Relaxed structures from a DFT study of these cases:
- an O vacancy with added NH near the interface of amorphous HfO2 on amorphous InGa3Zn2O8
- an O vacancy near the interface of amorphous HfO2 on amorphous InGa3Zn2O8

They can include metastable forms and reference structures, such as a clean host or a free molecule. Learned potentials proposed many of the starting structures, and made any amorphous part.

A periodic cell (Ga30HHf40In10NO159Zn20, charge +4, net moment 2 μB), relaxed in HSE06:
261
Lattice="11 0 0 0 11 0 0 0 25.96" pbc="T T T"
Ga 0.862 4.937 0.154
O 0.622 1.459 0.487
Ga 1.81 9.432 0.569
O 4.372 10.98 0.637
O 4.518 5.779 0.723
O 0.476 8.177 0.847
O 10.289 5.91 0.93
O 3.433 8.498 0.895
Zn 4.83 1.882 0.957
In 9.706 2.455 1.065
O 7.764 9.962 1.309
O 1.833 5.626 1.625
Zn 7.327 0.841 1.747
O 7.22 5.881 1.709
Zn 7.121 7.984 1.758
In 9.824 9.823 1.871
Zn 5.726 4.605 2.019
O 1.051 10.425 1.973
O 3.215 2.006 2.131
O 6.226 2.65 2.141
Ga 4.544 9.803 2.09
Ga 1.436 1.344 2.203
Zn 2.693 3.889 2.334
Ga 0.476 6.846 2.267
In 3.454 6.844 2.416
O 9.076 7.804 2.377
O 9.381 0.885 2.475
O 8.912 3.713 2.53
Ga 8.932 5.589 2.542
O 0.836 3.156 2.573
O 5.268 8.102 2.809
O 5.824 0.068 3.001
O 1.695 7.902 3.165
O 4.158 4.845 3.289
O 3.386 10.205 3.471
Zn 7.525 2.928 3.612
O 10.623 5.798 3.552
Zn 4.101 1.064 3.686
Ga 1.559 9.708 3.732
Ga 0.349 4.171 4.038
O 1.192 0.749 4.114
O 10.272 9.676 4.064
O 8.2 6.041 4.306
In 10.092 0.825 4.505
In 9.046 7.953 4.499
Ga 6.749 10.614 4.496
O 3.589 6.964 4.723
Ga 5.467 7.827 4.665
O 7.085 8.843 4.731
O 8.028 0.933 4.962
O 10.349 2.967 5.044
O 1.85 4.682 5.077
Ga 3.681 5.106 5.084
O 6.633 3.561 5.162
O 3.681 2.024 5.253
Ga 7.281 5.193 5.595
O 1.657 9.33 5.604
O 5.817 6.302 5.673
O 5.863 0.185 6.014
In 1.955 1.208 6.033
Ga 2.772 7.991 6.017
Zn 5.058 2.897 6.204
O 4.559 8.657 6.321
O 9.805 7.813 6.43
O 10.836 0.351 6.609
Zn 10.977 9.336 6.564
Ga 7.434 1.081 6.751
Ga 10.475 3.248 6.835
O 3.954 4.545 6.92
Zn 1.684 5.167 6.985
Ga 4.727 10.315 7.127
O 1.191 2.693 7.311
O 10.792 4.976 7.339
O 8.122 5.162 7.273
Zn 5.494 7.183 7.348
O 3.043 0 7.423
Ga 9.565 6.362 7.497
O 2.154 7.059 7.486
O 9.103 2.238 7.596
O 6.296 2.275 7.596
O 8.276 10.714 7.763
Ga 9.901 0.52 8.248
O 7.181 7.642 8.21
In 7.722 3.541 8.613
O 0.313 9.72 8.633
Ga 7.398 9.371 8.743
O 5.712 10.287 8.688
Ga 4.251 4.63 8.901
Ga 2.114 10.273 8.852
O 4.565 6.602 8.951
Zn 1.767 2.595 9.073
Zn 5.409 1.456 9.239
O 10.015 6.868 9.243
O 3.821 2.832 9.301
Ga 2.685 7.196 9.313
O 3.312 9.017 9.475
O 6.126 4.605 9.632
O 2.588 5.332 9.733
O 1.853 0.706 9.922
In 6.454 6.647 9.956
Ga 10.626 8.578 9.961
O 9.845 0.92 10.085
O 7.072 2.077 10.083
O 8.82 9.224 10.073
O 8.998 3.961 10.366
Ga 9.72 5.642 10.558
O 1.234 7.708 10.574
O 6.33 8.66 10.624
Ga 4.726 9.709 10.577
O 4.742 0.523 10.824
O 1.197 3.056 10.859
Ga 8.253 1.091 11.02
Zn 0.467 0.356 11.191
In 3.248 1.879 11.237
O 8.139 6.376 11.226
Zn 7.132 3.66 11.4
Ga 1.969 4.743 11.377
Ga 7.863 9.072 11.637
O 0.05 5.19 11.715
O 10.936 9.515 11.822
In 10.313 3.082 12.091
H 8.023 6.779 12.125
O 3.456 3.741 12.188
O 7.697 10.797 12.222
O 5.604 5.893 12.316
O 4.356 9.02 12.289
Ga 1.047 7.984 12.436
O 8.098 2.265 12.52
O 2.529 0.672 12.743
N 6.144 4.869 12.727
O 10.819 1.202 12.879
O 2.099 6.172 12.857
O 7.683 8.01 13.106
Zn 5.753 8.08 13.184
O 10.538 7.333 13.359
Zn 10.091 10.329 13.397
Zn 3.355 10.068 13.479
O 1.14 3.468 13.654
O 9.624 4.195 13.794
Ga 2.915 3.859 13.941
Hf 0.181 5.469 13.861
O 2.018 8.562 13.991
Hf 7.319 0.975 14.072
Hf 1.436 1.308 14.293
O 4.106 5.099 14.626
Zn 8.983 7.505 14.584
O 5.663 2.119 14.73
Hf 3.125 6.937 14.677
O 8.722 10.733 14.736
O 4.93 7.84 14.891
O 0.273 10.646 14.992
O 5.97 10.607 15.091
Hf 5.694 4.063 15.194
O 2.939 2.559 15.319
O 1.613 5.647 15.341
O 2.87 10.881 15.282
O 8.385 2.206 15.362
O 7.271 5.15 15.562
O 10.031 5.97 15.589
Hf 9.056 4.148 15.817
O 0.418 1.933 15.95
O 7.966 8.036 16.092
Hf 4.59 0.742 16.197
Hf 9.763 0.84 16.157
Hf 1.42 9.426 16.185
Hf 6.104 8.873 16.364
O 2.618 7.724 16.527
O 10.89 8.116 16.732
O 10.886 4.093 16.985
O 5.37 4.043 17.094
Hf 0.602 6.193 17.067
Hf 1.753 2.984 17.165
O 4.606 9.89 17.319
O 9.975 10.411 17.544
O 5.942 1.234 17.608
O 5.451 7.313 17.573
O 8.374 4.335 17.706
O 3.439 1.861 17.794
Hf 9.018 8.555 17.802
O 2.005 10.174 17.849
O 9.457 1.873 17.912
Hf 6.8 5.672 17.885
O 2.088 4.836 17.982
O 7.275 9.694 17.95
Hf 3.605 8.117 18.404
O 1.004 1.853 18.639
O 8.171 6.897 18.692
Hf 5.232 2.863 18.829
Hf 10.024 3.683 18.917
O 10.701 5.784 18.872
O 1.627 7.563 18.962
Hf 6.507 0.107 19.323
Hf 2.661 0.534 19.324
Hf 10.133 0.507 19.278
O 6.044 4.791 19.459
O 3.793 6.468 19.607
O 10.081 8.441 19.551
O 6.916 2.162 19.797
O 4.634 0.997 19.933
Hf 1.756 5.669 19.911
O 3.437 9.49 19.946
O 8.417 10.864 20.119
O 8.807 4.559 20.231
O 0.812 10.786 20.174
O 0.684 3.974 20.334
O 4.152 3.481 20.43
O 9.88 2.134 20.487
Hf 9.434 6.515 20.467
Hf 0.864 8.784 20.525
O 6.181 9.861 20.942
O 2.355 1.648 21.116
Hf 4.706 5.381 21.186
Hf 7.578 3.336 21.329
O 0.386 6.812 21.262
O 8.053 7.723 21.319
Hf 0.57 2.376 21.571
O 2.646 5.645 21.721
Hf 4.387 9.109 21.838
Hf 8.119 9.665 21.826
O 10.285 9.494 21.927
Hf 4.181 2.078 22.037
O 6.6 4.964 21.993
O 5.282 7.244 21.975
O 2.311 8.479 22.026
O 9.107 5.724 22.444
O 4.209 0.021 22.501
O 6.205 2.207 22.495
O 8.684 2.879 22.943
O 4.216 4.036 22.894
Hf 7.232 6.723 22.949
Hf 1.665 6.832 23.07
O 0.493 3.527 23.176
O 0.426 1.001 23.262
O 7.21 8.753 23.48
O 8.686 10.807 23.469
Hf 10.674 10.207 23.74
Hf 9.652 4.437 23.893
O 3.173 1.778 24.021
O 0.408 8.281 23.97
O 4.253 8.969 23.989
Hf 7.103 2.241 24.407
O 3.118 6.401 24.39
O 0.325 5.855 24.479
O 5.802 6.018 24.466
Hf 3.944 10.91 24.547
O 6.087 0.357 24.646
Hf 1.277 2.217 24.72
O 8.517 6.602 24.7
Hf 4.15 4.533 24.789
O 1.927 10.424 25.002
O 8.047 3.958 25.08
Hf 7.516 10.004 25.147
Hf 4.642 7.519 25.349
O 5.431 3.053 25.391
Hf 10.217 7.423 25.372
O 9.607 9.45 25.447
O 2.348 3.867 25.537
O 10.681 3.558 25.552
Zn 7.239 5.54 25.798
O 8.194 1.306 25.891
O 6.297 8.439 25.949

A periodic cell (Ga30HHf40In10NO159Zn20, charge +3, net moment 1 μB), relaxed in HSE06:
261
Lattice="11 0 0 0 11 0 0 0 25.96" pbc="T T T"
Ga 0.858 4.943 0.125
O 0.63 1.468 0.495
Ga 1.801 9.447 0.569
O 4.37 10.981 0.639
O 4.508 5.785 0.719
O 10.289 5.922 0.909
O 0.431 8.217 0.864
O 3.416 8.498 0.893
Zn 4.827 1.882 0.954
In 9.729 2.459 1.082
O 7.764 9.966 1.293
O 1.825 5.627 1.603
Zn 7.333 0.843 1.742
O 7.203 5.874 1.695
Zn 7.098 7.984 1.757
In 9.818 9.81 1.867
Zn 5.707 4.604 1.998
O 1.059 10.433 1.982
O 3.21 2.009 2.136
O 6.219 2.652 2.133
Ga 4.538 9.803 2.095
Ga 1.437 1.339 2.218
Zn 2.67 3.89 2.323
Ga 0.472 6.84 2.254
In 3.453 6.84 2.42
O 9.037 7.786 2.378
O 9.376 0.88 2.482
O 8.905 3.723 2.525
Ga 8.912 5.603 2.54
O 0.818 3.149 2.582
O 5.257 8.099 2.825
O 5.823 0.067 3.002
O 1.696 7.892 3.152
O 4.138 4.837 3.283
O 10.611 5.797 3.539
O 3.38 10.205 3.476
Zn 7.509 2.949 3.603
Zn 4.098 1.064 3.695
Ga 1.552 9.695 3.737
Ga 0.321 4.165 4.047
O 10.273 9.653 4.039
O 1.183 0.741 4.128
O 8.179 6.028 4.303
In 10.08 0.802 4.519
In 9.034 7.941 4.501
Ga 6.736 10.604 4.505
O 3.587 6.944 4.732
Ga 5.462 7.81 4.693
O 7.077 8.833 4.733
O 8.024 0.896 4.993
O 10.323 2.957 5.05
O 1.821 4.676 5.079
Ga 3.651 5.08 5.081
O 6.605 3.554 5.152
O 3.667 2.025 5.26
Ga 7.272 5.176 5.605
O 1.649 9.298 5.601
O 5.827 6.303 5.714
O 5.839 0.17 6.018
In 1.947 1.191 6.047
Ga 2.778 7.973 6.035
Zn 5.056 2.873 6.224
O 4.562 8.628 6.345
O 9.794 7.792 6.426
O 10.812 0.314 6.605
Zn 10.983 9.301 6.592
Ga 7.424 1.031 6.785
Ga 10.445 3.231 6.847
O 3.921 4.529 6.911
Zn 1.674 5.159 7.002
Ga 4.722 10.289 7.147
O 1.158 2.654 7.323
O 10.788 4.956 7.341
O 8.146 5.111 7.252
Zn 5.525 7.154 7.414
O 3.029 10.971 7.423
Ga 9.55 6.343 7.502
O 2.13 7.055 7.495
O 6.292 2.241 7.613
O 9.085 2.21 7.615
O 8.254 10.666 7.803
Ga 9.883 0.484 8.253
O 7.182 7.563 8.315
In 7.704 3.53 8.649
O 0.307 9.712 8.644
O 5.708 10.268 8.696
Ga 7.376 9.307 8.82
Ga 4.23 4.613 8.889
Ga 2.112 10.26 8.87
O 4.52 6.603 8.983
Zn 1.748 2.584 9.085
O 10.056 6.857 9.221
Zn 5.411 1.435 9.261
O 3.798 2.805 9.294
Ga 2.669 7.181 9.326
O 6.077 4.591 9.52
O 3.303 9.008 9.494
O 2.545 5.299 9.715
O 1.853 0.691 9.939
Ga 10.614 8.568 9.975
O 9.839 0.917 10.081
O 7.052 2.085 10.145
In 6.358 6.574 10.12
O 8.831 9.232 10.118
O 8.959 3.994 10.389
Ga 9.735 5.648 10.546
O 1.226 7.7 10.586
O 6.336 8.667 10.632
Ga 4.717 9.679 10.618
O 4.741 0.496 10.839
O 1.177 3.032 10.874
Ga 8.246 1.046 11.022
Zn 0.447 0.35 11.183
In 3.252 1.864 11.238
O 8.252 6.575 11.2
Ga 1.956 4.724 11.377
Zn 7.088 3.629 11.506
O 0.049 5.174 11.72
Ga 7.866 8.994 11.687
O 10.95 9.515 11.84
In 10.29 3.071 12.103
O 3.454 3.737 12.173
O 5.731 5.968 12.243
H 8.072 6.62 12.156
O 7.71 10.759 12.237
O 4.348 8.949 12.306
O 8.188 2.211 12.53
Ga 1.05 7.985 12.451
O 2.601 0.673 12.783
N 6.21 4.831 12.774
O 10.855 1.192 12.883
O 2.094 6.18 12.861
Zn 5.71 7.835 13.156
O 7.653 8.039 13.211
O 10.542 7.329 13.375
Zn 10.086 10.321 13.404
Zn 3.411 10.044 13.505
O 1.168 3.466 13.677
O 9.639 4.198 13.81
Ga 2.949 3.838 13.937
Hf 0.195 5.472 13.866
O 2.009 8.571 14.017
Hf 7.341 0.964 14.066
Hf 1.451 1.298 14.286
O 4.098 5.108 14.621
Zn 8.95 7.469 14.599
O 5.697 2.173 14.668
Hf 3.122 6.938 14.679
O 8.732 10.728 14.762
O 4.907 7.861 14.914
Hf 5.791 4.154 15.007
O 0.281 10.653 14.997
O 5.953 10.658 15.088
O 2.984 2.526 15.313
O 2.891 10.872 15.302
O 8.406 2.213 15.362
O 1.619 5.651 15.355
O 7.347 5.216 15.571
O 10.053 5.977 15.603
Hf 9.085 4.149 15.839
O 0.441 1.942 15.949
Hf 4.587 0.849 16.138
O 7.943 8.019 16.125
Hf 9.781 0.851 16.157
Hf 1.429 9.431 16.178
Hf 6.094 8.919 16.345
O 2.61 7.722 16.54
O 10.89 8.132 16.734
O 5.451 4.075 16.995
O 10.906 4.102 16.998
Hf 0.616 6.219 17.068
Hf 1.767 3.002 17.156
O 4.627 9.921 17.357
O 9.99 10.423 17.546
O 5.946 1.275 17.567
O 5.454 7.352 17.574
O 8.399 4.348 17.723
O 3.456 1.898 17.782
Hf 6.806 5.699 17.808
Hf 9.012 8.567 17.794
O 9.475 1.885 17.913
O 7.293 9.736 17.927
O 2.016 10.168 17.855
O 2.105 4.848 17.989
Hf 3.618 8.157 18.387
O 1.029 1.872 18.634
O 8.187 6.906 18.691
Hf 5.258 2.925 18.751
Hf 10.04 3.697 18.921
O 10.717 5.795 18.878
O 1.63 7.581 18.962
Hf 6.489 0.132 19.281
Hf 2.677 0.549 19.302
Hf 10.124 0.509 19.278
O 6.043 4.835 19.401
O 10.084 8.462 19.55
O 3.796 6.499 19.601
O 6.916 2.194 19.761
O 4.642 1.014 19.91
Hf 1.764 5.686 19.903
O 3.418 9.509 19.959
O 8.399 10.891 20.111
O 0.813 10.812 20.175
O 0.701 3.984 20.343
O 8.831 4.571 20.252
O 4.186 3.496 20.396
O 9.893 2.143 20.48
Hf 9.434 6.537 20.457
Hf 0.878 8.803 20.506
O 6.17 9.868 20.905
O 2.377 1.652 21.105
Hf 4.717 5.398 21.145
Hf 7.58 3.341 21.306
O 0.388 6.832 21.26
O 8.05 7.738 21.319
Hf 0.59 2.37 21.553
O 2.657 5.661 21.712
Hf 4.39 9.122 21.828
Hf 8.096 9.683 21.804
O 10.27 9.509 21.915
Hf 4.204 2.087 21.999
O 6.606 4.979 21.96
O 5.281 7.255 21.966
O 2.309 8.496 22.027
O 4.233 0.032 22.497
O 6.221 2.21 22.485
O 9.104 5.751 22.468
O 8.697 2.868 22.916
O 4.223 4.034 22.869
Hf 7.219 6.74 22.943
Hf 1.663 6.848 23.052
O 0.511 3.516 23.165
O 0.426 1.001 23.255
O 7.157 8.781 23.451
O 8.665 10.817 23.456
Hf 10.655 10.214 23.721
Hf 9.674 4.414 23.852
O 3.18 1.784 24.013
O 0.413 8.298 23.971
O 4.236 8.977 23.986
Hf 7.113 2.254 24.401
O 3.104 6.4 24.385
O 0.312 5.862 24.456
O 5.786 6.024 24.454
Hf 3.95 10.921 24.542
O 6.092 0.372 24.658
Hf 1.286 2.204 24.716
O 8.47 6.71 24.715
Hf 4.148 4.532 24.761
O 8.04 4.003 25.017
O 1.933 10.45 25.01
Hf 7.504 9.993 25.131
Hf 4.62 7.521 25.343
O 5.434 3.063 25.384
Hf 10.208 7.432 25.358
O 9.594 9.464 25.425
O 10.676 3.558 25.539
O 2.345 3.869 25.519
Zn 7.242 5.566 25.78
O 8.204 1.351 25.896
O 6.272 8.447 25.949

A periodic cell (Ga30HHf40In10NO159Zn20, charge +2), relaxed in HSE06:
261
Lattice="11 0 0 0 11 0 0 0 25.96" pbc="T T T"
Ga 0.885 4.883 0.162
O 0.653 1.361 0.381
Ga 1.827 9.39 0.553
O 4.311 10.996 0.641
O 4.527 5.773 0.694
O 0.547 8.086 0.814
O 10.297 5.875 0.92
O 3.464 8.482 0.895
Zn 4.771 1.901 0.98
In 9.771 2.444 1.101
O 7.736 9.971 1.299
Zn 7.309 0.855 1.717
O 1.845 5.515 1.66
O 7.198 5.877 1.696
Zn 7.087 7.981 1.783
In 9.8 9.815 1.85
O 1.041 10.379 1.948
Ga 1.415 1.293 2.144
O 6.225 2.628 2.124
Zn 5.718 4.595 2.055
Ga 4.511 9.783 2.089
O 3.163 2.029 2.183
Ga 0.525 6.781 2.255
O 0.603 3.019 2.41
In 3.481 6.772 2.437
O 9.041 7.794 2.354
O 9.358 0.865 2.478
O 8.908 3.734 2.53
Ga 8.91 5.619 2.523
Zn 2.632 3.848 2.697
O 5.223 8.074 2.87
O 5.791 0.047 2.989
O 1.736 7.853 3.142
O 4.248 4.913 3.358
O 10.607 5.787 3.533
O 3.349 10.178 3.464
Zn 7.546 2.905 3.593
Zn 4.063 1.016 3.7
Ga 1.526 9.655 3.739
Ga 0.182 4.069 3.898
O 10.311 9.634 4.004
O 1.184 0.737 4.099
O 8.191 6.035 4.292
In 10.094 0.787 4.513
In 9.053 7.942 4.496
Ga 6.745 10.612 4.477
O 1.919 4.274 4.575
Ga 5.451 7.828 4.726
O 7.091 8.846 4.69
O 3.5 6.881 4.885
O 8.035 0.902 4.967
O 10.266 2.948 5.037
O 6.641 3.532 5.118
Ga 3.493 5.035 5.163
O 3.713 1.958 5.283
Ga 7.243 5.171 5.559
O 1.636 9.281 5.604
O 5.907 6.397 5.753
O 5.879 0.167 6.009
In 1.937 1.236 6.023
Ga 2.777 7.997 6.128
Zn 5.103 2.874 6.181
O 4.587 8.634 6.391
O 9.74 7.868 6.453
O 10.819 0.316 6.589
Zn -0.001 9.315 6.649
Ga 7.447 1.046 6.768
Ga 10.473 3.355 6.804
O 4.096 4.505 6.869
Ga 4.759 10.317 7.151
O 1.097 2.636 7.324
O 7.978 5.141 7.275
O 10.561 5.098 7.297
O 3.064 0.002 7.407
Zn 5.67 7.174 7.466
O 6.318 2.251 7.606
O 9.114 2.287 7.583
Ga 9.146 6.571 7.612
O 2.109 7.339 7.715
O 8.301 10.729 7.817
Ga 9.91 0.61 8.222
Zn 0.976 5.84 8.224
O 7.426 7.577 8.251
In 7.731 3.546 8.659
O 0.414 9.75 8.654
O 5.78 10.297 8.683
Ga 4.264 4.629 8.781
Ga 7.471 9.34 8.849
Ga 2.187 10.32 8.876
Zn 1.771 2.62 9.047
O 4.6 6.629 9.026
Zn 5.462 1.478 9.238
O 10.252 6.843 9.2
O 3.793 2.868 9.283
Ga 2.863 7.364 9.454
O 6.069 4.571 9.554
O 2.439 5.411 9.623
O 3.433 9.15 9.57
O 1.912 0.753 9.947
Ga 10.729 8.632 9.984
O 9.894 0.994 10.064
O 7.13 2.062 10.126
O 8.951 9.252 10.084
In 6.377 6.518 10.286
O 8.921 4.088 10.438
Ga 9.627 5.786 10.639
O 1.354 7.777 10.634
O 6.439 8.701 10.555
Ga 4.876 9.778 10.649
O 1.156 3.12 10.812
O 4.844 0.6 10.864
Ga 8.292 0.987 11.029
Zn 0.485 0.39 11.169
In 3.286 1.91 11.223
O 8.246 6.795 11.183
Ga 1.938 4.782 11.349
Zn 7.034 3.583 11.505
O 0.034 5.254 11.698
Ga 8.022 8.723 11.658
O 0.007 9.554 11.829
In 10.274 3.119 12.031
O 3.439 3.785 12.138
O 7.976 10.641 12.244
O 5.631 6.023 12.257
O 4.475 9.047 12.318
O 8.111 2.169 12.535
Ga 1.073 8.05 12.482
O 2.61 0.709 12.757
O 10.828 1.237 12.845
N 6.421 4.938 12.822
O 2.112 6.176 12.85
H 7.319 5.379 13.023
Zn 5.766 7.841 13.17
Zn 9.956 10.377 13.313
O 10.583 7.378 13.397
O 7.646 8.209 13.369
Zn 3.457 10.088 13.493
O 1.139 3.483 13.628
O 9.61 4.224 13.76
Hf 0.185 5.492 13.834
Ga 2.913 3.872 13.909
O 2.076 8.589 14.007
Hf 7.351 0.93 14.069
Hf 1.425 1.311 14.249
O 4.115 5.09 14.598
Zn 8.933 7.462 14.592
O 5.695 2.132 14.677
Hf 3.146 6.925 14.667
O 8.707 10.71 14.832
O 4.916 7.84 14.924
O 0.266 10.651 14.941
Hf 5.778 4.112 15.015
O 5.945 10.627 15.077
O 8.416 2.205 15.346
O 2.948 2.558 15.284
O 1.624 5.638 15.324
O 2.885 10.891 15.28
O 7.344 5.178 15.561
O 10.055 5.97 15.579
Hf 9.093 4.137 15.81
O 0.443 1.935 15.93
Hf 4.601 0.802 16.149
Hf 1.425 9.437 16.139
Hf 9.788 0.836 16.155
O 7.935 7.922 16.189
Hf 6.118 8.892 16.327
O 2.596 7.707 16.522
O 10.894 8.126 16.72
O 5.458 4.053 16.988
O 10.916 4.093 16.974
Hf 0.627 6.213 17.042
Hf 1.778 2.994 17.131
O 4.636 9.902 17.326
O 10.017 10.409 17.545
O 5.966 1.252 17.572
O 5.453 7.345 17.572
O 8.418 4.348 17.698
O 3.47 1.889 17.766
Hf 6.829 5.706 17.789
Hf 9.026 8.553 17.803
O 2.041 10.158 17.818
O 9.477 1.871 17.911
O 7.311 9.73 17.922
O 2.115 4.845 17.963
Hf 3.616 8.152 18.367
O 1.038 1.85 18.61
Hf 5.281 2.91 18.746
O 8.191 6.894 18.715
Hf 10.049 3.686 18.898
O 10.724 5.79 18.853
O 1.636 7.58 18.957
Hf 6.518 0.12 19.294
Hf 2.692 0.535 19.284
Hf 10.148 0.497 19.272
O 6.045 4.836 19.373
O 3.797 6.491 19.591
O 10.094 8.448 19.556
O 6.937 2.181 19.765
O 4.66 0.994 19.898
Hf 1.775 5.682 19.884
O 3.44 9.497 19.944
O 8.429 10.874 20.12
O 8.836 4.546 20.227
O 0.839 10.79 20.151
O 0.715 3.972 20.304
O 4.213 3.477 20.39
Hf 9.446 6.51 20.448
O 9.905 2.132 20.476
Hf 0.886 8.788 20.519
O 6.204 9.858 20.923
O 2.393 1.65 21.081
Hf 4.729 5.382 21.13
O 0.4 6.807 21.248
Hf 7.608 3.32 21.32
O 8.086 7.727 21.325
Hf 0.603 2.371 21.533
O 2.665 5.633 21.697
Hf 4.409 9.101 21.818
Hf 8.141 9.666 21.822
O 6.619 4.955 21.943
O 5.311 7.237 21.947
O 10.311 9.514 21.922
Hf 4.217 2.068 21.997
O 2.326 8.465 22.026
O 9.113 5.708 22.436
O 4.238 0.01 22.484
O 6.235 2.182 22.484
O 8.696 2.858 22.945
O 4.24 4.016 22.866
Hf 7.243 6.712 22.933
O 0.484 3.518 23.133
Hf 1.669 6.809 23.05
O 0.46 0.978 23.213
O 7.222 8.744 23.473
O 8.714 10.78 23.488
Hf 10.71 10.193 23.749
Hf 9.658 4.425 23.888
O 0.384 8.245 23.938
O 3.18 1.746 23.991
O 4.29 8.958 23.97
Hf 7.111 2.234 24.416
O 5.811 6.012 24.436
O 3.13 6.4 24.366
O 0.339 5.827 24.477
Hf 3.948 10.892 24.534
O 6.096 0.334 24.664
Hf 1.284 2.214 24.669
O 8.523 6.595 24.694
Hf 4.158 4.521 24.763
O 8.028 3.969 25.05
O 1.941 10.328 24.951
Hf 7.527 9.985 25.145
Hf 4.648 7.502 25.34
O 5.419 3.031 25.383
O 2.346 3.861 25.442
Hf 10.233 7.392 25.372
O 10.686 3.525 25.53
O 9.638 9.434 25.485
Zn 7.228 5.543 25.79
O 8.218 1.318 25.885
O 6.306 8.415 25.952
